Relaxed surfaces of C5Ti6Sb (P63/mmc)

Miller indices refer to the conventional cell with roughly a = 3.1 Å, c = 33.2 Å. A slab's termination, or an adsorbate's site, needn't be the most stable one. Unless it was free, the lattice is the bulk crystal's, which may come from another functional.

A (0001) slab (20 C, 4 Sb and 24 Ti atoms), relaxed in r2SCAN:
48
Lattice="3.1141 0 0 0 5.3938 0 0 0 47.9525" pbc="T T F"
Sb 0 5.298 7.373
Ti 0 1.795 9.607
Ti 1.557 4.499 9.64
C 1.557 0.92 10.641
C 0 3.597 10.665
Ti 0 0.002 12.031
Ti 1.557 2.707 12.021
C 0 1.802 13.183
C 1.557 4.502 13.185
Ti 1.557 0.905 14.45
Ti 0 3.601 14.45
C 0 0.005 15.668
C 1.557 2.702 15.667
Ti 0 1.802 16.887
Ti 1.557 4.499 16.887
C 1.557 0.902 18.15
C 0 3.599 18.15
Ti 0 0.003 19.318
Ti 1.557 2.699 19.318
C 0 1.801 20.663
C 1.557 4.497 20.664
Ti 1.557 0.901 21.722
Ti 0 3.598 21.722
Sb 0 0.003 23.976
Sb 1.557 2.7 23.977
Ti 1.557 0.901 26.231
Ti 0 3.597 26.23
C 0 1.8 27.289
C 1.557 4.498 27.289
Ti 0 0.003 28.634
Ti 1.557 2.7 28.635
C 1.557 0.903 29.802
C 0 3.599 29.802
Ti 0 1.802 31.066
Ti 1.557 4.499 31.066
C 0 0.005 32.285
C 1.557 2.701 32.284
Ti 1.557 0.905 33.502
Ti 0 3.602 33.503
C 0 1.805 34.768
C 1.557 4.499 34.77
Ti 0 0.01 35.931
Ti 1.557 2.698 35.922
C 1.557 0.9 37.288
C 0 3.617 37.311
Ti 0 1.802 38.313
Ti 1.557 4.492 38.346
Sb 1.557 2.601 40.58

A (10-14) slab (40 C, 8 Sb and 48 Ti atoms), relaxed in r2SCAN with the first 56 atoms held:
96
Lattice="3.1141 0 0 0 34.9586 0 0 0 29.7848" pbc="T T F"
C 0 18.35 11.732
C 1.557 10.401 11.988
Ti 1.557 16.799 12.174
Ti 0 31.683 12.277
Ti 1.557 29.079 12.377
Ti 0 9.005 12.481
Ti 0 26.485 12.481
Ti 1.557 23.922 12.594
C 0 15.403 12.666
C 1.557 7.455 12.923
Ti 1.557 13.927 13.132
C 0 0.315 13.442
Ti 0 6.165 13.449
C 1.557 32.605 13.521
Sb 1.557 3.746 13.61
C 0 12.486 13.61
Sb 1.557 21.226 13.61
C 0 29.965 13.61
C 1.557 27.326 13.699
Ti 0 18.807 13.77
C 0 24.657 13.778
Ti 1.557 11.045 14.088
C 1.557 17.517 14.297
Ti 1.557 1.05 14.625
C 0 9.569 14.554
Ti 0 15.967 14.739
Ti 0 33.446 14.739
Ti 1.557 30.851 14.842
Ti 0 28.247 14.943
Ti 1.557 8.173 15.046
Ti 1.557 25.652 15.046
C 1.557 14.571 15.231
Ti 0 23.09 15.16
C 0 6.622 15.488
Ti 0 13.094 15.697
Ti 1.557 5.333 16.015
C 1.557 34.442 16.007
C 0 31.773 16.086
Sb 0 2.914 16.175
C 1.557 11.654 16.175
Sb 0 20.393 16.175
C 1.557 29.133 16.175
Ti 1.557 17.974 16.335
C 1.557 23.824 16.343
C 0 26.493 16.264
Ti 0 10.213 16.653
C 0 16.685 16.862
C 1.557 8.737 17.119
Ti 0 0.218 17.19
Ti 1.557 15.134 17.304
Ti 1.557 32.614 17.304
Ti 0 30.019 17.408
Ti 1.557 27.415 17.508
Ti 0 7.341 17.611
C 0 13.739 17.796
C 1.557 5.79 18.053
Ti 1.557 25.655 7.483
Ti 0 28.165 7.617
Sb 1.557 22.945 7.721
C 0 26.363 8.635
C 1.557 29.044 8.578
Ti 0 20.401 8.748
C 1.557 19.139 9.085
Ti 0 17.6 9.756
Ti 0 24.734 9.955
Ti 1.557 27.273 9.967
Ti 0 29.87 9.962
C 1.557 16.193 10.083
Ti 0 14.745 10.693
Sb 0 22.114 10.848
C 1.557 13.283 11.05
C 1.557 30.838 11.035
Ti 1.557 19.647 11.199
C 1.557 25.451 11.179
C 0 28.176 11.15
Ti 0 11.884 11.631
Ti 1.557 12.256 18.153
Ti 0 4.493 18.586
C 1.557 30.922 18.635
C 0 33.647 18.606
C 0 10.857 18.735
C 0 28.261 18.75
Sb 1.557 2.026 18.937
Ti 1.557 9.395 19.091
C 0 7.947 19.701
Ti 1.557 29.228 19.823
Ti 0 31.826 19.817
Ti 1.557 34.364 19.83
Ti 1.557 6.54 20.029
C 0 5.001 20.7
Ti 1.557 3.739 21.037
C 1.557 32.735 21.149
C 0 30.055 21.207
Sb 0 1.195 22.064
Ti 1.557 30.933 22.168
Ti 0 33.443 22.302

A (10-15) slab (50 C, 10 Sb and 60 Ti atoms), relaxed in r2SCAN with the first 63 atoms held:
120
Lattice="3.1141 0 0 1.5571 35.8826 0 0 0 30.0859" pbc="T T F"
C 3.114 14.331 11.811
Sb 1.557 2.636 11.919
Ti 3.114 5.061 11.932
Ti 1.557 12.825 12.17
Ti 1.557 22.833 12.348
Ti 3.114 25.397 12.418
C 3.114 11.354 12.544
Ti 1.557 27.993 12.501
Ti 3.114 30.597 12.587
Ti 1.557 33.193 12.669
Ti 3.114 35.757 12.739
Ti 1.557 9.883 12.917
Ti 3.114 17.647 13.156
Sb 1.557 20.071 13.169
C 3.114 8.377 13.277
C 1.557 16.323 13.589
C 3.114 23.481 13.581
Ti 1.557 6.949 13.668
C 1.557 26.149 13.693
C 3.114 28.788 13.793
Ti 3.114 14.745 13.919
C 1.557 31.427 13.893
C 3.114 5.371 13.998
C 3.114 34.095 14.005
C 1.557 13.317 14.31
Sb 3.114 1.623 14.418
Ti 1.557 4.047 14.431
Ti 3.114 11.811 14.669
Ti 3.114 21.82 14.848
Ti 1.557 24.384 14.917
C 1.557 10.34 15.043
Ti 3.114 26.979 15
Ti 1.557 29.584 15.086
Ti 3.114 32.179 15.168
Ti 1.557 34.743 15.238
Ti 3.114 8.869 15.416
Ti 1.557 16.633 15.655
Sb 3.114 19.057 15.668
C 1.557 7.363 15.776
C 3.114 15.31 16.088
C 1.557 22.468 16.081
Ti 3.114 5.936 16.167
C 3.114 25.136 16.192
C 1.557 27.775 16.293
Ti 1.557 13.731 16.418
C 3.114 30.414 16.393
C 1.557 4.357 16.497
C 1.557 33.082 16.505
C 3.114 12.304 16.809
Sb 1.557 0.609 16.917
Ti 3.114 3.034 16.93
Ti 1.557 10.798 17.169
Ti 1.557 20.806 17.347
Ti 3.114 23.37 17.417
C 3.114 9.327 17.542
Ti 1.557 25.966 17.499
Ti 3.114 28.57 17.585
Ti 1.557 31.166 17.668
Ti 3.114 33.73 17.737
Ti 1.557 7.856 17.916
Ti 3.114 15.62 18.154
Sb 1.557 18.044 18.167
C 3.114 6.35 18.275
Sb 1.557 22.13 7.391
Ti 1.557 24.849 7.37
Ti 3.114 27.298 7.595
Ti 1.557 30.029 7.808
Ti 3.114 19.572 8.262
C 1.557 18.296 8.529
C 3.114 25.493 8.569
C 1.557 28.181 8.652
C 3.114 30.818 8.788
Ti 3.114 16.717 9.089
C 1.557 15.297 9.317
Ti 3.114 13.809 9.809
Ti 3.114 23.809 9.781
Ti 1.557 26.333 9.941
C 1.557 12.32 10.059
Ti 3.114 28.939 10.091
Ti 1.557 31.561 10.255
Ti 3.114 10.871 10.534
Sb 3.114 21.146 10.468
Ti 1.557 18.673 10.677
C 1.557 9.342 10.795
C 3.114 17.318 11.095
C 1.557 24.441 11.06
C 3.114 27.147 11.205
Ti 3.114 7.953 11.259
C 1.557 29.783 11.298
C 3.114 32.353 11.386
C 1.557 6.346 11.515
Ti 1.557 15.77 11.465
C 1.557 35.085 11.811
C 3.114 21.348 18.308
C 1.557 24.175 18.41
Ti 1.557 4.908 18.62
C 1.557 14.334 18.57
Ti 3.114 12.727 18.827
C 3.114 26.85 18.82
C 1.557 29.416 18.876
C 3.114 3.363 18.992
C 3.114 32.119 19.037
C 1.557 11.338 19.291
Ti 1.557 2.006 19.406
Ti 3.114 9.809 19.552
Sb 1.557 35.411 19.619
Ti 1.557 27.635 19.939
C 1.557 8.358 20.027
Ti 3.114 30.226 20.122
Ti 3.114 6.87 20.276
Ti 1.557 32.75 20.311
C 1.557 5.379 20.772
Ti 3.114 3.961 20.996
C 3.114 28.384 21.403
C 1.557 31.038 21.514
C 1.557 2.37 21.556
Ti 3.114 1.099 21.825
Ti 1.557 29.178 22.407
Ti 3.114 31.679 22.711
Sb 3.114 34.393 22.687
